Relaxed crystal structures

MgTe2 (Pnnm), relaxed in r2SCAN+rVV10:
{"group": "Pnnm", "cell": {"a": 5.784, "b": 7.071, "c": 4.404}, "sites": [["Mg", "2a", 0, 0, 0], ["Te", "4g", 0.1909, 0.3826, 0]]}

MgTe2 (Pbca), relaxed in r2SCAN+rVV10:
{"group": "Pbca", "cell": {"a": 7.06, "b": 7.1, "c": 14.136}, "sites": [["Mg", "8c", 0.0024, 0.1787, 0.1284], ["Te", "8c", 0.8871, 0.5639, 0.1792], ["Te", "8c", 0.1178, 0.7944, 0.0722]]}

MgTe8 (C2), relaxed in r2SCAN+rVV10:
{"group": "C2", "cell": {"a": 7.926, "b": 4.327, "c": 17.423, "beta": 96.94}, "sites": [["Mg", "2a", 0, 0, 0], ["Te", "4c", 0.8528, 0.5087, 0.0847], ["Te", "4c", 0.0867, 0.3956, 0.2173], ["Te", "4c", 0.9694, 0.7919, 0.3284], ["Te", "4c", 0.8576, 0.3832, 0.442]]}

MgTe5 (C2), relaxed in r2SCAN+rVV10:
{"group": "C2", "cell": {"a": 8.026, "b": 4.283, "c": 11.517, "beta": 100.16}, "sites": [["Mg", "2a", 0, 0, 0], ["Te", "4c", 0.8612, 0.5072, 0.1284], ["Te", "4c", 0.1057, 0.3986, 0.3316], ["Te", "2b", 0, 0.8073, 0.5]]}

MgTe9 (C2), relaxed in r2SCAN+rVV10:
{"group": "C2", "cell": {"a": 7.727, "b": 4.392, "c": 58.088, "beta": 91.2}, "sites": [["Mg", "2a", 0, 0, 0], ["Mg", "4c", 0.1593, -0.0163, 0.0597], ["Te", "4c", 0.1905, 0.4942, 0.0275], ["Te", "4c", 0.9832, 0.4444, 0.0837], ["Te", "4c", 0.8251, 0.1904, 0.1232], ["Te", "4c", 0.0905, 0.2213, 0.1567], ["Te", "4c", 0.9636, 0.6318, 0.1909], ["Te", "4c", 0.8353, 0.2303, 0.2254], ["Te", "4c", 0.1045, 0.2322, 0.2596], ["Te", "4c", 0.976, 0.6348, 0.294], ["Te", "4c", 0.8473, 0.2333, 0.3283], ["Te", "4c", 0.1167, 0.234, 0.3626], ["Te", "4c", 0.9881, 0.6364, 0.397], ["Te", "4c", 0.8594, 0.2343, 0.4313], ["Te", "4c", 0.1287, 0.2344, 0.4657], ["Te", "2b", 0, 0.6365, 0.5]]}

MgTe9 (C2), relaxed in r2SCAN+rVV10:
{"group": "C2", "cell": {"a": 7.782, "b": 4.452, "c": 19.609, "beta": 101.16}, "sites": [["Mg", "2a", 0, 0, 0], ["Te", "4c", 0.3451, 0.0532, 0.0782], ["Te", "4c", 0.3367, 0.4335, 0.1935], ["Te", "4c", 0.2662, 0.0274, 0.2941], ["Te", "4c", 0.5821, 0.0204, 0.397], ["Te", "2b", 0, -0.0854, 0.5]]}

MgTe9 (C2), relaxed in r2SCAN+rVV10:
{"group": "C2", "cell": {"a": 7.725, "b": 4.449, "c": 38.877, "beta": 96.76}, "sites": [["Mg", "4c", 0.3127, 0.137, 0.0461], ["Te", "2a", 0, -0.0358, 0], ["Te", "4c", 0.1947, 0.6421, 0.0825], ["Te", "4c", 0.4422, 0.533, 0.1414], ["Te", "4c", 0.3269, 0.913, 0.1916], ["Te", "4c", 0.2193, 0.5134, 0.2428], ["Te", "4c", 0.5144, 0.5138, 0.2944], ["Te", "4c", 0.4109, 0.9112, 0.3456], ["Te", "4c", 0.3078, 0.513, 0.3971], ["Te", "4c", 0.6031, 0.5128, 0.4486], ["Te", "2b", 0, 0.4108, 0.5]]}

MgTe9 (C2), relaxed in r2SCAN+rVV10:
{"group": "C2", "cell": {"a": 7.679, "b": 4.514, "c": 38.778, "beta": 96.53}, "sites": [["Mg", "4c", 0.4555, 0.985, 0.0684], ["Te", "4c", 0.0839, -0.0101, 0.0344], ["Te", "4c", 0.2875, 0.3771, 0.1119], ["Te", "4c", 0.1609, 0.0705, 0.1675], ["Te", "4c", 0.4595, 0.0921, 0.2175], ["Te", "4c", 0.3588, 0.494, 0.2688], ["Te", "4c", 0.2569, 0.1015, 0.3203], ["Te", "4c", 0.5545, 0.1034, 0.3715], ["Te", "4c", 0.453, 0.4989, 0.4229], ["Te", "4c", 0.3513, 0.1044, 0.4744]]}

MgTe9 (C2), relaxed in r2SCAN:
{"group": "C2", "cell": {"a": 7.797, "b": 4.623, "c": 38.848, "beta": 96.67}, "sites": [["Mg", "4c", 0.4527, 0.985, 0.068], ["Te", "4c", 0.079, -0.0119, 0.0349], ["Te", "4c", 0.28, 0.36, 0.1118], ["Te", "4c", 0.1583, 0.0624, 0.1675], ["Te", "4c", 0.4502, 0.0832, 0.2176], ["Te", "4c", 0.3547, 0.472, 0.2688], ["Te", "4c", 0.2577, 0.0919, 0.3204], ["Te", "4c", 0.5487, 0.0932, 0.3715], ["Te", "4c", 0.4517, 0.4752, 0.4229], ["Te", "4c", 0.3546, 0.094, 0.4744]]}

MgTe7 (C2), relaxed in r2SCAN:
{"group": "C2", "cell": {"a": 7.5, "b": 5.143, "c": 15.153, "beta": 99.43}, "sites": [["Mg", "2a", 0, 0, 0], ["Te", "4c", 0.829, 0.3496, 0.1045], ["Te", "4c", 0.7481, 0.0326, 0.2453], ["Te", "4c", 0.0667, 0.0413, 0.3692], ["Te", "2b", 0, 0.4032, 0.5]]}

MgTe3 (P42/mmc), relaxed in r2SCAN:
{"group": "P4_2/mmc", "cell": {"a": 4.56, "c": 14.407}, "sites": [["Mg", "2e", 0, 0, 0.25], ["Te", "2b", 0.5, 0.5, 0], ["Te", "4i", 0, 0.5, 0.1397]]}

Mg2Te13 (C2), relaxed in r2SCAN+rVV10:
{"group": "C2", "cell": {"a": 7.611, "b": 4.489, "c": 28.796, "beta": 87.16}, "sites": [["Mg", "4c", 0.2703, 0.817, 0.062], ["Te", "2a", 0, -0.0226, 0], ["Te", "4c", 0.582, 0.8521, 0.1111], ["Te", "4c", 0.5262, 0.219, 0.1908], ["Te", "4c", 0.398, 0.8117, 0.2582], ["Te", "4c", 0.6585, 0.8051, 0.327], ["Te", "4c", 0.5145, 0.2012, 0.3964], ["Te", "4c", 0.3714, 0.8037, 0.4654]]}

MgTe8 (P1), relaxed in r2SCAN+rVV10:
{"group": "P1", "cell": {"a": 7.635, "b": 4.412, "c": 17.8, "alpha": 89.85, "beta": 90.69, "gamma": 89.54}, "sites": [["Mg", "1a", 0, 0, 0.063], ["Mg", "1a", 0.4719, 0.5133, 0.9362], ["Te", "1a", 0.3699, 0.0136, 0.0324], ["Te", "1a", 0.8669, 0.4906, 0.9714], ["Te", "1a", 0.0375, 0.504, 0.1671], ["Te", "1a", 0.5531, 0.1879, 0.1676], ["Te", "1a", 0.5742, 0.0067, 0.8406], ["Te", "1a", 0.0897, 0.5778, 0.8456], ["Te", "1a", 0.7929, 0.5951, 0.2815], ["Te", "1a", 0.301, 0.1204, 0.2807], ["Te", "1a", 0.9389, 0.1952, 0.3934], ["Te", "1a", 0.4431, 0.7006, 0.3896], ["Te", "1a", 0.0788, 0.5991, 0.5042], ["Te", "1a", 0.5782, 0.0934, 0.5038], ["Te", "1a", 0.8166, 0.5977, 0.6206], ["Te", "1a", 0.3047, 0.0923, 0.6131], ["Te", "1a", 0.9604, 0.1911, 0.7295], ["Te", "1a", 0.4355, 0.6737, 0.7222]]}
